Relaxed structures from a DFT study of Ge on Mo's site in free-standing monolayer 2H-MoTe2

They can include metastable forms and reference structures, such as a clean host or a free molecule. Learned potentials proposed many of the starting structures, and made any amorphous part.

A slab (GeMo35Te72, charge +2, net moment 2 μB), relaxed in r2SCAN+rVV10:
108
Lattice="21.2375 0 0 -10.6187 18.3922 0 0 0 20" pbc="T T F"
Te 8.562 17.248 8.045
Te -8.575 17.265 8.043
Te -6.995 14.227 8.114
Te 6.991 14.216 8.107
Te 10.62 14.276 8.123
Te 5.192 17.348 8.128
Te -5.19 17.354 8.129
Te 3.546 2.101 8.231
Te 7.101 2.057 8.224
Te 10.626 2.057 8.216
Te 14.158 2.06 8.238
Te -1.758 5.141 8.239
Te 8.853 5.119 8.233
Te 12.394 5.118 8.235
Te 1.761 5.15 8.23
Te -3.539 8.173 8.249
Te 3.54 8.169 8.249
Te 7.08 8.167 8.218
Te 10.621 8.171 8.222
Te 14.161 8.169 8.22
Te -5.29 11.212 8.215
Te -1.758 11.224 8.225
Te 1.761 11.222 8.224
Te 5.291 11.204 8.214
Te 8.835 11.217 8.199
Te 12.407 11.218 8.196
Te -3.509 14.286 8.218
Te 0.002 14.287 8.21
Te 3.512 14.283 8.222
Te -1.736 17.37 8.21
Te 1.746 17.37 8.21
Te 17.714 2.092 8.257
Te 5.307 5.129 8.258
Te 15.936 5.127 8.257
Te 0.001 8.159 8.29
Te 0.008 2.082 8.523
Ge 10.609 17.992 9.569
Mo 3.732 0.008 9.948
Mo -8.755 15.206 9.898
Mo 8.748 15.183 9.896
Mo 10.624 0.015 10.016
Mo 5.332 3.064 10.032
Mo 8.866 3.067 10.023
Mo 12.381 3.068 10.027
Mo 15.929 3.076 10.047
Mo 7.087 6.149 10.036
Mo 10.623 6.138 10.028
Mo 14.158 6.148 10.038
Mo -1.786 9.209 10.049
Mo 1.788 9.209 10.049
Mo 5.327 9.184 10.032
Mo 8.842 9.194 10.013
Mo 12.397 9.197 10.013
Mo 15.914 9.19 10.031
Mo -3.531 12.244 10.015
Mo 3.535 12.237 10.016
Mo -7.062 12.272 9.992
Mo 0.003 12.257 10.027
Mo 7.059 12.268 9.992
Mo 10.623 12.262 9.962
Mo -5.32 15.338 9.972
Mo -1.748 15.328 10.01
Mo 1.75 15.33 10.011
Mo 5.328 15.337 9.973
Mo -3.514 18.377 10.004
Mo 3.527 18.368 10.008
Mo 6.877 18.389 9.958
Mo -1.854 3.234 10.144
Mo 1.891 3.227 10.114
Mo -3.517 6.142 10.061
Mo 0 6.089 10.09
Mo 3.512 6.138 10.06
Te -8.802 17.421 11.563
Te 8.783 17.387 11.562
Te 10.619 14.338 11.705
Te 3.595 2.018 11.835
Te 7.109 2.032 11.815
Te 10.623 2.047 11.83
Te 14.141 2.031 11.815
Te 17.66 2.006 11.847
Te 5.327 5.114 11.828
Te 8.859 5.113 11.826
Te 12.384 5.114 11.828
Te 15.916 5.123 11.839
Te -3.558 8.202 11.847
Te 0.002 8.2 11.837
Te 3.559 8.194 11.846
Te 7.097 8.183 11.838
Te 10.621 8.188 11.815
Te 14.144 8.188 11.837
Te -5.316 11.248 11.811
Te 5.318 11.241 11.813
Te -1.77 11.256 11.837
Te 1.773 11.254 11.838
Te 8.858 11.258 11.781
Te 12.384 11.26 11.784
Te -7.068 14.309 11.797
Te -3.544 14.31 11.78
Te 0.001 14.304 11.822
Te 3.547 14.305 11.777
Te 7.066 14.297 11.803
Te -5.251 17.349 11.815
Te 5.248 17.336 11.827
Te -1.752 17.368 11.812
Te 1.757 17.366 11.816
Te 0.019 2.289 11.888
Te -1.8 5.215 11.957
Te 1.793 5.194 11.955

A slab (GeMo35Te72, charge +2), relaxed in r2SCAN+rVV10:
108
Lattice="21.2375 0 0 -10.6187 18.3922 0 0 0 20" pbc="T T F"
Te -6.986 14.218 8.142
Te 6.99 14.215 8.141
Te -8.573 17.228 8.053
Te 8.577 17.224 8.052
Te -5.196 17.346 8.142
Te 5.2 17.344 8.144
Te 10.624 2.059 8.243
Te -5.285 11.211 8.249
Te 5.291 11.209 8.248
Te 8.833 11.216 8.239
Te 12.411 11.217 8.241
Te 0.003 14.291 8.241
Te 10.622 14.268 8.158
Te -1.741 17.373 8.245
Te 1.748 17.373 8.246
Te 3.537 2.088 8.252
Te 7.091 2.057 8.259
Te 14.158 2.057 8.262
Te 17.715 2.086 8.26
Te 5.311 5.128 8.282
Te 8.853 5.118 8.267
Te 12.394 5.118 8.268
Te 15.936 5.126 8.282
Te -1.769 5.167 8.263
Te 1.777 5.173 8.259
Te -3.536 8.184 8.279
Te 0.004 8.176 8.31
Te 3.542 8.183 8.279
Te 7.081 8.167 8.253
Te 10.623 8.17 8.259
Te 14.165 8.167 8.253
Te -1.755 11.23 8.259
Te 1.761 11.23 8.259
Te -3.509 14.286 8.258
Te 3.514 14.285 8.258
Te 0.008 2.175 8.413
Ge 10.62 18.129 9.488
Mo -8.75 15.184 9.926
Mo 8.753 15.18 9.926
Mo 3.746 0.001 9.97
Mo 10.622 0.025 10.048
Mo -7.047 12.273 10.031
Mo 7.054 12.27 10.03
Mo 10.621 12.264 10.001
Mo -5.329 15.348 10.002
Mo -1.742 15.332 10.044
Mo 1.748 15.331 10.044
Mo 5.334 15.345 10.002
Mo -3.535 18.373 10.034
Mo 3.542 18.372 10.036
Mo 6.88 18.388 9.971
Mo 5.314 3.065 10.06
Mo 8.864 3.064 10.055
Mo 12.383 3.063 10.056
Mo 15.935 3.067 10.064
Mo -1.842 3.21 10.13
Mo 1.86 3.212 10.12
Mo 0.004 6.11 10.104
Mo 3.53 6.15 10.086
Mo 7.085 6.145 10.069
Mo 10.623 6.135 10.062
Mo 14.162 6.145 10.069
Mo -3.525 6.15 10.086
Mo -1.779 9.214 10.081
Mo 1.787 9.214 10.082
Mo 5.328 9.19 10.066
Mo 8.843 9.191 10.051
Mo 12.403 9.191 10.051
Mo 15.916 9.192 10.066
Mo -3.53 12.238 10.052
Mo 3.536 12.237 10.052
Mo 0.003 12.265 10.063
Te -8.829 17.416 11.526
Te 8.833 17.404 11.525
Te 10.622 14.336 11.745
Te 7.095 2.031 11.839
Te 14.152 2.03 11.841
Te 8.854 11.258 11.816
Te 12.389 11.259 11.816
Te -7.063 14.308 11.835
Te -3.545 14.314 11.807
Te 3.551 14.312 11.808
Te 7.067 14.303 11.835
Te -1.758 17.374 11.841
Te 1.764 17.374 11.842
Te 3.566 2.012 11.854
Te 10.623 2.05 11.864
Te 17.682 2.009 11.857
Te 0.007 2.209 11.89
Te 5.322 5.112 11.861
Te 8.858 5.109 11.859
Te 12.389 5.11 11.859
Te 15.924 5.113 11.864
Te -1.792 5.189 11.948
Te 1.797 5.183 11.948
Te -3.552 8.199 11.879
Te 0.004 8.198 11.87
Te 3.558 8.198 11.88
Te 7.095 8.181 11.872
Te 10.623 8.184 11.851
Te 14.15 8.181 11.872
Te -5.31 11.244 11.853
Te 5.316 11.242 11.852
Te -1.766 11.257 11.873
Te 1.772 11.257 11.873
Te 0.003 14.31 11.86
Te -5.261 17.346 11.855
Te 5.268 17.343 11.857

A slab (GeMo35Te72, charge +2), relaxed in r2SCAN+rVV10:
108
Lattice="21.2375 0 0 -10.6187 18.3922 0 0 0 20" pbc="T T F"
Te -7.017 14.275 8.093
Te -5.252 17.333 8.106
Te 7.09 2.037 8.222
Te 14.138 2.048 8.204
Te 3.579 2.08 8.198
Te 10.619 2.053 8.193
Te 17.655 2.065 8.169
Te 0.088 2.225 8.204
Te -1.793 5.141 8.184
Te 5.317 5.141 8.209
Te 8.849 5.113 8.203
Te 12.38 5.111 8.197
Te 15.912 5.12 8.207
Te 1.793 5.213 8.167
Te -3.553 8.184 8.196
Te -0.018 8.194 8.216
Te 3.534 8.21 8.193
Te 7.071 8.179 8.193
Te 10.614 8.17 8.204
Te 14.148 8.166 8.191
Te -5.319 11.227 8.208
Te -1.781 11.248 8.191
Te 5.276 11.227 8.195
Te 8.828 11.223 8.214
Te 12.399 11.231 8.213
Te 1.745 11.252 8.196
Te 6.993 14.232 8.157
Te -3.55 14.313 8.238
Te -0.013 14.307 8.193
Te 3.511 14.308 8.215
Te 10.608 14.261 8.201
Te 8.718 17.193 8.201
Te -1.759 17.38 8.199
Te 1.751 17.375 8.196
Te 5.261 17.371 8.183
Te -8.871 17.379 8.631
Mo 3.845 0.04 10
Mo 10.616 0.018 10
Mo 17.58 0.039 10.001
Ge 20.268 0.549 10.003
Mo 5.316 3.089 10
Mo 8.863 3.065 10
Mo 12.377 3.073 10
Mo 15.911 3.07 10.001
Mo 19.376 3.137 10.001
Mo 1.863 3.231 10.001
Mo -0.004 6.129 10.001
Mo 10.62 6.128 10
Mo 14.14 6.136 10
Mo -3.548 6.151 10
Mo 3.533 6.186 10
Mo 7.086 6.151 10
Mo -1.797 9.216 10
Mo 1.766 9.219 10
Mo 5.304 9.2 10
Mo 8.833 9.182 10
Mo 12.396 9.19 10
Mo 15.908 9.181 10
Mo -3.55 12.239 10
Mo 7.028 12.25 10
Mo 10.616 12.247 10
Mo -7.07 12.314 10
Mo -0.022 12.271 10
Mo 3.515 12.254 10
Mo 12.523 15.035 10
Mo 8.737 15.151 10.001
Mo 1.74 15.337 10
Mo 5.309 15.326 10
Mo -5.393 15.367 10
Mo -1.752 15.351 10
Mo -3.562 18.344 10
Mo 3.513 18.389 10
Te -8.871 17.379 11.37
Te 7.09 2.037 11.778
Te 14.138 2.048 11.796
Te 3.579 2.08 11.803
Te 10.619 2.053 11.807
Te 17.654 2.066 11.834
Te 0.088 2.226 11.8
Te -1.794 5.142 11.818
Te 5.317 5.141 11.791
Te 8.849 5.113 11.797
Te 12.38 5.111 11.803
Te 15.911 5.12 11.793
Te 1.793 5.214 11.834
Te -3.554 8.184 11.804
Te -0.018 8.195 11.784
Te 3.534 8.211 11.807
Te 7.071 8.179 11.807
Te 10.614 8.17 11.795
Te 14.148 8.166 11.808
Te -5.318 11.227 11.792
Te -1.781 11.248 11.808
Te 5.275 11.227 11.805
Te 8.828 11.223 11.786
Te 12.399 11.231 11.786
Te 1.745 11.253 11.803
Te 6.993 14.231 11.843
Te -3.55 14.313 11.761
Te -0.013 14.307 11.807
Te 3.511 14.308 11.785
Te 10.608 14.261 11.8
Te 8.716 17.193 11.803
Te -1.759 17.38 11.801
Te 1.75 17.375 11.804
Te 5.261 17.371 11.818
Te -7.017 14.274 11.907
Te -5.252 17.332 11.894

A slab (GeMo35Te72, net moment 2 μB), relaxed in r2SCAN+rVV10:
108
Lattice="21.2375 0 0 -10.6187 18.3922 0 0 0 20" pbc="T T F"
Te 0.08 2.341 8
Te 8.633 17.156 8
Te 17.664 2.065 8.095
Te 10.605 2.044 8.233
Te 14.13 2.045 8.193
Te 8.848 5.104 8.249
Te 12.378 5.116 8.222
Te 15.914 5.135 8.193
Te -1.786 5.183 8.155
Te 1.816 5.227 8.158
Te -3.55 8.205 8.213
Te -0.004 8.214 8.218
Te 3.551 8.202 8.229
Te 7.086 8.172 8.242
Te 14.153 8.188 8.233
Te 1.756 11.249 8.226
Te 5.292 11.218 8.228
Te -1.78 11.259 8.237
Te 7.001 14.208 8.157
Te -0.021 14.306 8.237
Te 3.505 14.291 8.218
Te 5.238 17.35 8.154
Te 1.739 17.366 8.213
Te 3.562 1.99 8.309
Te 7.077 2.026 8.274
Te 5.32 5.105 8.252
Te 10.623 8.18 8.25
Te 8.859 11.235 8.252
Te -5.313 11.254 8.26
Te 12.404 11.253 8.274
Te -7.062 14.333 8.286
Te -3.557 14.316 8.297
Te 10.678 14.314 8.31
Te -5.325 17.344 8.286
Te -1.783 17.368 8.259
Te -9.021 17.472 8.706
Ge 20.513 0.42 9.692
Mo 17.63 0.022 9.892
Mo 19.418 3.116 9.892
Mo 10.623 0.005 10.033
Mo 8.857 3.061 10.047
Mo 12.387 3.07 10.012
Mo 15.934 3.064 9.954
Mo 1.824 3.24 9.976
Mo -3.543 6.15 9.988
Mo 0.012 6.145 9.982
Mo 7.082 6.138 10.042
Mo 10.624 6.129 10.035
Mo 14.155 6.132 10.012
Mo 3.541 6.17 10.027
Mo -1.78 9.209 10.019
Mo 1.772 9.213 10.022
Mo 5.312 9.196 10.035
Mo 8.845 9.193 10.041
Mo 12.399 9.194 10.047
Mo 15.928 9.191 10.034
Mo 7.047 12.243 10.027
Mo -0.003 12.264 10.034
Mo 3.528 12.254 10.022
Mo 8.726 15.195 9.976
Mo 1.756 15.332 10.019
Mo 5.305 15.312 9.982
Mo 3.523 18.387 9.988
Mo 5.323 3.078 10.064
Mo -3.534 12.248 10.058
Mo 10.616 12.245 10.064
Mo -7.055 12.271 10.078
Mo -5.316 15.332 10.118
Mo -1.754 15.332 10.058
Mo -3.534 18.368 10.077
Mo -8.746 15.23 10.183
Mo -6.942 18.355 10.184
Te 17.723 2.031 11.722
Te 0.077 2.096 11.672
Te 8.843 17.28 11.672
Te 10.64 2.048 11.828
Te 14.184 2.045 11.776
Te 3.52 2.098 11.845
Te -1.769 5.082 11.754
Te 5.307 5.136 11.837
Te 8.856 5.112 11.834
Te 12.4 5.103 11.817
Te 15.94 5.089 11.776
Te 1.769 5.188 11.832
Te -3.534 8.158 11.814
Te -0.008 8.174 11.797
Te 3.537 8.197 11.829
Te 7.079 8.176 11.838
Te 10.621 8.17 11.833
Te 14.166 8.156 11.829
Te -1.757 11.228 11.838
Te 1.767 11.243 11.827
Te 5.29 11.233 11.829
Te 8.825 11.23 11.837
Te 0.018 14.302 11.837
Te 3.537 14.315 11.796
Te 7.012 14.269 11.832
Te 10.563 14.297 11.844
Te 1.788 17.376 11.813
Te 5.334 17.385 11.754
Te 7.092 2.048 11.851
Te -5.291 11.21 11.853
Te 12.393 11.229 11.851
Te -3.504 14.286 11.861
Te -1.733 17.372 11.853
Te -7.003 14.237 11.968
Te -8.681 17.276 12
Te -5.211 17.341 11.967

A slab (GeMo35Te72), relaxed in r2SCAN+rVV10:
108
Lattice="21.2375 0 0 -10.6187 18.3922 0 0 0 20" pbc="T T F"
Te 0.099 2.316 7.975
Te 8.576 17.127 7.978
Te 17.66 2.07 8.088
Te 6.97 14.201 8.137
Te 3.596 2.023 8.24
Te 10.613 2.048 8.238
Te 14.132 2.048 8.205
Te 5.33 5.132 8.237
Te 8.86 5.116 8.239
Te 12.387 5.121 8.227
Te 15.921 5.134 8.21
Te -1.777 5.155 8.171
Te 1.818 5.208 8.171
Te -3.543 8.189 8.227
Te -0.004 8.201 8.226
Te 3.546 8.206 8.221
Te 7.092 8.189 8.235
Te 14.156 8.19 8.238
Te -1.782 11.25 8.242
Te 1.748 11.243 8.228
Te 5.287 11.22 8.233
Te -0.027 14.303 8.24
Te 3.486 14.287 8.218
Te 5.208 17.343 8.159
Te 1.729 17.368 8.216
Te 7.093 2.035 8.263
Te 10.629 8.194 8.251
Te -5.316 11.253 8.269
Te 8.867 11.261 8.253
Te 12.395 11.272 8.271
Te -7.07 14.349 8.276
Te -3.556 14.317 8.292
Te -5.304 17.352 8.283
Te -1.781 17.371 8.251
Te 10.679 14.381 8.362
Te -8.975 17.49 8.656
Ge 20.533 0.357 9.587
Mo 17.61 0.028 9.878
Mo 19.439 3.06 9.887
Mo 10.617 0.002 10.036
Mo 5.326 3.094 10.035
Mo 8.863 3.076 10.04
Mo 12.392 3.076 10.019
Mo 15.941 3.059 9.965
Mo 1.857 3.182 9.964
Mo -3.532 6.132 10.006
Mo 0.016 6.131 9.988
Mo 10.629 6.138 10.033
Mo 14.157 6.136 10.022
Mo 3.551 6.181 10.02
Mo 7.097 6.152 10.031
Mo -1.777 9.201 10.029
Mo 1.773 9.207 10.026
Mo 5.308 9.194 10.031
Mo 8.846 9.213 10.038
Mo 12.404 9.212 10.047
Mo 15.931 9.184 10.04
Mo -0.008 12.26 10.038
Mo 3.516 12.253 10.023
Mo 7.047 12.259 10.026
Mo 8.652 15.195 9.988
Mo 1.747 15.335 10.023
Mo 5.292 15.294 9.983
Mo 3.507 18.387 9.998
Mo 3.673 0.053 10.117
Mo -7.068 12.289 10.074
Mo -3.531 12.253 10.059
Mo 10.621 12.267 10.074
Mo -5.324 15.321 10.111
Mo -1.759 15.337 10.056
Mo -3.525 18.377 10.067
Mo -8.687 15.289 10.213
Te 0.141 1.959 11.619
Te 8.816 17.274 11.626
Te 17.735 2.016 11.726
Te 5.324 17.378 11.75
Te 14.182 2.046 11.786
Te 3.559 2.115 11.841
Te 7.091 2.062 11.835
Te 10.635 2.054 11.827
Te -1.746 5.036 11.753
Te 5.321 5.144 11.819
Te 8.859 5.123 11.83
Te 12.399 5.11 11.823
Te 15.942 5.085 11.789
Te 1.785 5.153 11.807
Te -3.529 8.15 11.824
Te -0.003 8.16 11.804
Te 3.538 8.193 11.832
Te 7.083 8.185 11.831
Te 10.622 8.183 11.827
Te 14.165 8.164 11.835
Te -5.295 11.215 11.846
Te -1.761 11.226 11.843
Te 1.761 11.238 11.83
Te 5.286 11.231 11.823
Te 8.827 11.248 11.837
Te 0.007 14.302 11.837
Te 3.519 14.31 11.801
Te 10.566 14.349 11.836
Te 1.773 17.376 11.823
Te 12.393 11.246 11.854
Te -3.508 14.296 11.859
Te 6.978 14.255 11.855
Te -5.257 17.368 11.927
Te -1.748 17.377 11.854
Te -6.983 14.233 11.982
Te -8.654 17.307 12.025

A slab (GeMo35Te72, net moment 2 μB), relaxed in r2SCAN+rVV10:
108
Lattice="21.2375 0 0 -10.6187 18.3922 0 0 0 20" pbc="T T F"
Te 3.542 2.045 8.22
Te 7.089 2.038 8.213
Te 10.621 2.047 8.201
Te 14.153 2.038 8.212
Te 17.701 2.044 8.221
Te 5.31 5.12 8.213
Te 8.851 5.11 8.206
Te 12.391 5.11 8.207
Te 15.932 5.119 8.213
Te -1.783 5.188 8.16
Te 1.788 5.189 8.162
Te -3.543 8.196 8.198
Te 0.002 8.192 8.221
Te 3.546 8.197 8.196
Te 7.083 8.174 8.201
Te 10.621 8.175 8.206
Te 14.158 8.174 8.2
Te -5.292 11.226 8.198
Te -1.762 11.244 8.196
Te 1.765 11.244 8.197
Te 5.295 11.226 8.197
Te 8.842 11.238 8.212
Te 12.399 11.238 8.213
Te -7.017 14.254 8.159
Te -3.523 14.298 8.221
Te 0.002 14.298 8.197
Te 3.526 14.297 8.22
Te 7.02 14.253 8.16
Te 10.62 14.307 8.22
Te -5.231 17.346 8.161
Te 5.234 17.345 8.16
Te -1.747 17.365 8.196
Te 1.751 17.365 8.197
Te 0.003 2.192 8.26
Te -8.717 17.298 8.257
Te 8.719 17.295 8.257
Ge 0.001 0 10.005
Mo 10.62 0.004 10
Mo 5.317 3.07 10
Mo 8.859 3.066 10
Mo 12.384 3.064 10
Mo 15.924 3.07 10
Mo -1.832 3.231 10
Mo 1.837 3.229 10
Mo 0.001 6.129 10
Mo 7.084 6.139 10
Mo 10.62 6.132 10
Mo 14.159 6.14 10
Mo -3.526 6.169 10
Mo 3.531 6.173 10
Mo -1.78 9.216 10
Mo 1.785 9.216 10
Mo 5.313 9.195 10
Mo 8.846 9.193 10
Mo 12.396 9.192 10
Mo 15.926 9.195 10
Mo -3.527 12.242 10
Mo 3.531 12.243 10
Mo -7.039 12.254 10
Mo 0.001 12.262 10
Mo 7.042 12.252 10
Mo 10.62 12.255 9.999
Mo -8.737 15.19 9.999
Mo 8.74 15.19 9.999
Mo -5.311 15.329 10
Mo -1.745 15.33 10
Mo 1.75 15.328 10
Mo 5.312 15.328 10
Mo -6.903 18.368 10
Mo -3.508 18.363 10
Mo 3.513 18.365 10
Mo 6.906 18.365 9.999
Te 0.003 2.195 11.745
Te -8.717 17.298 11.742
Te 8.719 17.295 11.744
Te 3.542 2.045 11.78
Te 7.089 2.039 11.787
Te 10.621 2.047 11.799
Te 14.153 2.039 11.788
Te 17.701 2.044 11.779
Te 5.31 5.12 11.787
Te 8.851 5.11 11.794
Te 12.39 5.11 11.793
Te 15.932 5.119 11.787
Te -1.783 5.188 11.841
Te 1.788 5.189 11.839
Te -3.543 8.196 11.802
Te 0.002 8.192 11.78
Te 3.547 8.197 11.804
Te 7.083 8.174 11.798
Te 10.621 8.175 11.793
Te 14.158 8.174 11.8
Te -5.293 11.226 11.802
Te -1.762 11.244 11.804
Te 1.765 11.245 11.803
Te 5.296 11.226 11.803
Te 8.842 11.238 11.788
Te 12.399 11.238 11.787
Te -7.018 14.254 11.84
Te -3.523 14.298 11.779
Te 0.002 14.298 11.804
Te 3.526 14.297 11.78
Te 7.02 14.253 11.839
Te 10.62 14.307 11.778
Te -5.231 17.346 11.839
Te 5.234 17.345 11.839
Te -1.747 17.365 11.804
Te 1.751 17.365 11.802

A slab (GeMo35Te72, net moment 4 μB), relaxed in r2SCAN+rVV10:
108
Lattice="21.2375 0 0 -10.6187 18.3922 0 0 0 20" pbc="T T F"
Te 17.663 2.066 8.125
Te 0.072 2.307 8.061
Te -1.795 5.182 8.136
Te 1.791 5.244 8.095
Te 6.975 14.223 8.097
Te 8.658 17.178 8.062
Te 5.236 17.359 8.136
Te 7.07 2.025 8.223
Te 10.603 2.051 8.193
Te 14.129 2.052 8.178
Te 5.303 5.108 8.204
Te 8.837 5.109 8.207
Te 12.373 5.12 8.189
Te 15.908 5.134 8.177
Te -3.554 8.199 8.183
Te -0.014 8.213 8.191
Te 3.543 8.202 8.19
Te 7.077 8.178 8.188
Te 10.615 8.189 8.208
Te 14.146 8.188 8.194
Te -5.308 11.242 8.22
Te 5.289 11.226 8.191
Te 8.849 11.249 8.205
Te -1.774 11.254 8.194
Te 1.756 11.251 8.183
Te 12.402 11.26 8.223
Te -7.014 14.299 8.196
Te -3.531 14.302 8.243
Te -0.012 14.305 8.194
Te 3.501 14.302 8.192
Te -5.269 17.32 8.195
Te -1.769 17.371 8.22
Te 1.743 17.374 8.183
Te 3.528 1.986 8.286
Te 10.665 14.346 8.287
Te -8.968 17.441 8.7
Ge 20.372 0.502 9.809
Mo 17.592 0 9.917
Mo -1.82 3.16 9.917
Mo 10.626 0.014 9.996
Mo 5.326 3.083 10.011
Mo 8.846 3.059 10.002
Mo 12.374 3.075 9.983
Mo 15.914 3.077 9.952
Mo 1.803 3.317 9.956
Mo 0.003 6.147 9.962
Mo 7.065 6.149 9.993
Mo 10.613 6.136 9.992
Mo 14.145 6.142 9.983
Mo -3.545 6.154 9.969
Mo 3.518 6.162 9.984
Mo -1.788 9.215 9.986
Mo 1.766 9.219 9.983
Mo 5.312 9.197 9.989
Mo 8.829 9.202 9.994
Mo 12.394 9.205 10.003
Mo 15.922 9.186 9.996
Mo -3.524 12.244 10.014
Mo 10.613 12.242 10.013
Mo -7.052 12.275 10.029
Mo 0 12.264 9.994
Mo 3.52 12.257 9.984
Mo 7.043 12.268 9.986
Mo 8.651 15.174 9.957
Mo -1.744 15.326 10.014
Mo 1.746 15.337 9.986
Mo 5.299 15.32 9.963
Mo -3.536 18.365 10.029
Mo 3.519 18.389 9.97
Mo -8.656 15.179 10.106
Mo -5.289 15.318 10.061
Mo -6.852 18.302 10.105
Te 17.698 2.046 11.727
Te 0.077 2.157 11.696
Te 8.791 17.25 11.697
Te 7.079 2.046 11.804
Te 3.507 2.07 11.762
Te 10.622 2.055 11.794
Te 14.159 2.051 11.76
Te -1.781 5.125 11.763
Te 5.297 5.131 11.788
Te 8.839 5.117 11.784
Te 12.383 5.114 11.783
Te 15.924 5.109 11.76
Te 1.766 5.219 11.836
Te -3.542 8.171 11.785
Te -0.013 8.189 11.762
Te 3.536 8.198 11.781
Te 7.072 8.18 11.796
Te 10.609 8.182 11.785
Te 14.152 8.169 11.794
Te -5.291 11.21 11.805
Te -1.755 11.233 11.802
Te 1.765 11.245 11.791
Te 5.289 11.233 11.782
Te 8.825 11.242 11.789
Te 12.388 11.241 11.805
Te -3.49 14.279 11.815
Te 0.015 14.299 11.802
Te 3.522 14.313 11.763
Te 6.984 14.256 11.838
Te 10.582 14.323 11.764
Te -8.659 17.263 11.849
Te -1.733 17.373 11.805
Te 1.773 17.378 11.785
Te 5.292 17.376 11.765
Te -6.967 14.226 11.939
Te -5.182 17.316 11.938

A slab (GeMo35Te72, charge +1, net moment 3 μB), relaxed in r2SCAN+rVV10:
108
Lattice="21.2375 0 0 -10.6187 18.3922 0 0 0 20" pbc="T T F"
Te 17.655 2.071 8.116
Te 0.074 2.305 8.066
Te -1.794 5.17 8.15
Te 1.801 5.208 8.135
Te 7.011 14.232 8.136
Te 8.661 17.179 8.066
Te 5.247 17.365 8.15
Te 7.085 2.027 8.237
Te 10.61 2.047 8.206
Te 14.131 2.05 8.187
Te 5.319 5.109 8.218
Te 8.849 5.107 8.218
Te 12.379 5.117 8.2
Te 15.911 5.134 8.187
Te -3.551 8.198 8.195
Te -0.007 8.199 8.208
Te 3.549 8.195 8.203
Te 7.085 8.173 8.201
Te 10.623 8.179 8.217
Te 14.153 8.184 8.206
Te -5.308 11.244 8.228
Te 1.761 11.247 8.199
Te 5.298 11.225 8.203
Te 8.856 11.235 8.218
Te 12.408 11.247 8.236
Te -1.774 11.253 8.211
Te -7.041 14.306 8.22
Te -0.012 14.306 8.211
Te 3.517 14.303 8.208
Te -5.289 17.341 8.22
Te -1.77 17.371 8.228
Te 1.746 17.372 8.196
Te 3.562 2.008 8.254
Te -3.548 14.312 8.265
Te 10.663 14.307 8.253
Te -8.974 17.446 8.702
Ge 20.381 0.497 9.805
Mo 17.605 0.029 9.926
Mo 19.398 3.135 9.926
Mo 10.625 0.011 10.011
Mo 5.325 3.075 10.025
Mo 8.856 3.061 10.016
Mo 12.38 3.073 9.996
Mo 15.92 3.073 9.963
Mo 1.845 3.237 9.973
Mo 0.006 6.123 9.976
Mo 7.08 6.145 10.008
Mo 10.622 6.132 10.006
Mo 14.149 6.138 9.996
Mo -3.544 6.15 9.983
Mo 3.532 6.153 10
Mo -1.783 9.207 10.001
Mo 1.774 9.21 9.998
Mo 5.32 9.193 10.003
Mo 8.839 9.192 10.008
Mo 12.398 9.196 10.016
Mo 15.924 9.189 10.011
Mo -3.534 12.245 10.028
Mo 10.621 12.247 10.025
Mo -7.053 12.275 10.041
Mo 0.001 12.263 10.009
Mo 3.532 12.254 9.998
Mo 7.057 12.26 10
Mo 8.741 15.179 9.973
Mo -1.75 15.334 10.028
Mo 1.756 15.337 10.001
Mo 5.321 15.329 9.977
Mo -3.536 18.366 10.041
Mo 3.523 18.389 9.983
Mo -8.735 15.169 10.112
Mo -5.329 15.341 10.071
Mo -6.883 18.376 10.112
Te 0.074 2.147 11.709
Te 8.798 17.259 11.709
Te 7.094 2.047 11.817
Te 3.541 2.088 11.818
Te 10.63 2.052 11.81
Te 14.162 2.05 11.774
Te 17.691 2.05 11.754
Te -1.782 5.109 11.773
Te 5.313 5.131 11.803
Te 8.852 5.115 11.803
Te 12.39 5.11 11.799
Te 15.926 5.106 11.774
Te 1.776 5.187 11.828
Te -3.54 8.169 11.8
Te -0.006 8.175 11.775
Te 3.543 8.192 11.798
Te 7.08 8.176 11.812
Te 10.617 8.173 11.803
Te 14.159 8.164 11.809
Te -5.293 11.213 11.824
Te -1.757 11.232 11.815
Te 1.77 11.242 11.805
Te 5.298 11.232 11.799
Te 8.834 11.229 11.803
Te 12.395 11.229 11.818
Te -3.512 14.291 11.82
Te 0.015 14.301 11.815
Te 3.538 14.314 11.775
Te 7.018 14.265 11.828
Te 10.583 14.285 11.818
Te -8.675 17.273 11.847
Te -1.736 17.373 11.824
Te 1.777 17.377 11.8
Te 5.306 17.385 11.774
Te -7.002 14.239 11.934
Te -5.211 17.34 11.934
